Relaxed surfaces of Bi2Mg4O9 (P-3c1)

Miller indices refer to the conventional cell with roughly a = 5.4 Å, c = 14.4 Å. A slab's termination, or an adsorbate's site, needn't be the most stable one. Unless it was free, the lattice is the bulk crystal's, which may come from another functional.

A (10-10) slab (20 Bi, 40 Mg and 90 O atoms), relaxed in r2SCAN+rVV10 with the first 54 atoms held:
150
Lattice="5.2741 0 0 0 14.1763 0 0 0 36.1193" pbc="T T F"
O 3.395 5.903 13.627
O 1.879 12.991 13.627
O 4.491 3.544 14.848
O 0.783 10.632 14.848
Mg 2.637 0.236 15.015
Mg 2.637 4.426 15.015
Mg 2.637 7.324 15.015
Mg 2.637 11.514 15.015
O 1.056 5.903 15.052
O 4.218 12.991 15.052
O 0.823 1.186 15.187
O 4.452 8.274 15.187
O 3.46 5.903 16.365
O 1.814 12.991 16.365
O 3.693 1.186 16.5
Mg 0 2.662 16.537
Mg 0 6.852 16.537
O 1.581 8.274 16.5
Mg 0 9.75 16.537
Mg 0 13.94 16.537
O 1.854 3.544 16.704
O 3.42 10.632 16.704
O 0.758 1.186 17.925
O 4.516 8.274 17.925
Bi 2.637 1.989 18.06
O 4.203 3.544 18.06
Bi 2.637 5.099 18.06
Bi 2.637 9.077 18.06
O 1.071 10.632 18.06
Bi 2.637 12.187 18.06
O 0.758 5.903 18.195
O 4.516 12.991 18.195
O 1.854 3.544 19.416
O 3.42 10.632 19.416
Mg 0 0.236 19.582
Mg 0 4.426 19.582
O 3.693 5.903 19.619
Mg 0 7.324 19.582
Mg 0 11.514 19.582
O 1.581 12.991 19.619
O 3.46 1.186 19.754
O 1.814 8.274 19.754
O 0.823 5.903 20.933
O 4.452 12.991 20.933
O 1.056 1.186 21.067
Mg 2.637 2.662 21.105
Mg 2.637 6.852 21.105
O 4.218 8.274 21.067
Mg 2.637 9.75 21.105
Mg 2.637 13.94 21.105
O 4.491 3.544 21.271
O 0.783 10.632 21.271
O 3.395 1.186 22.492
O 1.879 8.274 22.492
O 3.594 5.928 7.236
O 1.68 13.016 7.236
O 4.033 1.295 7.32
O 1.241 8.383 7.32
O 1.942 3.431 7.557
Mg 5.238 6.864 7.638
O 3.332 10.519 7.557
Mg 0.036 13.952 7.638
Mg 0.14 2.707 7.68
Mg 5.134 9.795 7.68
O 0.895 1.161 8.805
Bi 2.73 5.065 8.821
O 4.379 8.249 8.805
Bi 2.544 12.154 8.821
Bi 2.794 1.952 8.868
Bi 2.48 9.041 8.868
O 4.301 3.556 8.99
O 0.973 10.644 8.99
O 0.844 5.882 9.062
O 4.43 12.97 9.062
O 1.927 3.532 10.229
O 3.347 10.62 10.229
Mg 0.053 0.217 10.5
Mg 0.083 4.444 10.479
O 3.706 5.888 10.463
Mg 5.221 7.305 10.5
Mg 5.191 11.533 10.479
O 1.568 12.976 10.463
O 3.527 1.174 10.609
O 1.747 8.262 10.609
O 0.818 5.905 11.814
O 4.456 12.993 11.814
O 1.092 1.188 11.937
Mg 2.655 2.669 11.939
Mg 2.63 6.829 11.946
O 4.182 8.276 11.937
Mg 2.619 9.757 11.939
Mg 2.644 13.917 11.946
O 4.515 3.538 12.136
O 0.759 10.626 12.136
O 3.413 1.179 13.345
O 1.861 8.267 13.345
Bi 0.013 1.988 13.487
O 1.577 3.545 13.487
Bi 5.27 5.093 13.504
Bi 5.261 9.076 13.487
O 3.698 10.633 13.487
Bi 0.004 12.181 13.504
Bi 5.27 1.995 22.615
O 1.577 3.543 22.632
Bi 0.013 5.1 22.632
Bi 0.004 9.083 22.615
O 3.698 10.631 22.632
Bi 5.261 12.188 22.632
O 3.413 5.909 22.774
O 1.861 12.997 22.774
O 4.515 3.55 23.983
O 0.759 10.638 23.983
Mg 2.63 0.259 24.174
Mg 2.655 4.419 24.181
O 1.092 5.9 24.183
Mg 2.644 7.347 24.174
Mg 2.619 11.507 24.181
O 4.182 12.988 24.183
O 0.818 1.183 24.305
O 4.456 8.271 24.305
O 3.527 5.914 25.511
O 1.747 13.002 25.511
Mg 0.083 2.644 25.64
Mg 0.053 6.871 25.619
Mg 5.191 9.732 25.64
Mg 5.221 13.959 25.619
O 3.706 1.2 25.656
O 1.568 8.288 25.656
O 1.927 3.557 25.89
O 3.347 10.645 25.89
O 0.844 1.206 27.057
O 4.301 3.532 27.129
O 4.43 8.294 27.057
O 0.973 10.62 27.129
Bi 2.73 2.023 27.298
Bi 2.794 5.136 27.251
O 0.895 5.927 27.314
Bi 2.544 9.111 27.298
Bi 2.48 12.224 27.251
O 4.379 13.015 27.314
Mg 0.14 4.381 28.439
Mg 5.134 11.469 28.439
Mg 5.238 0.224 28.481
Mg 0.036 7.312 28.481
O 1.942 3.657 28.562
O 3.332 10.745 28.562
O 4.033 5.793 28.8
O 1.241 12.882 28.8
O 3.594 1.16 28.883
O 1.68 8.248 28.883
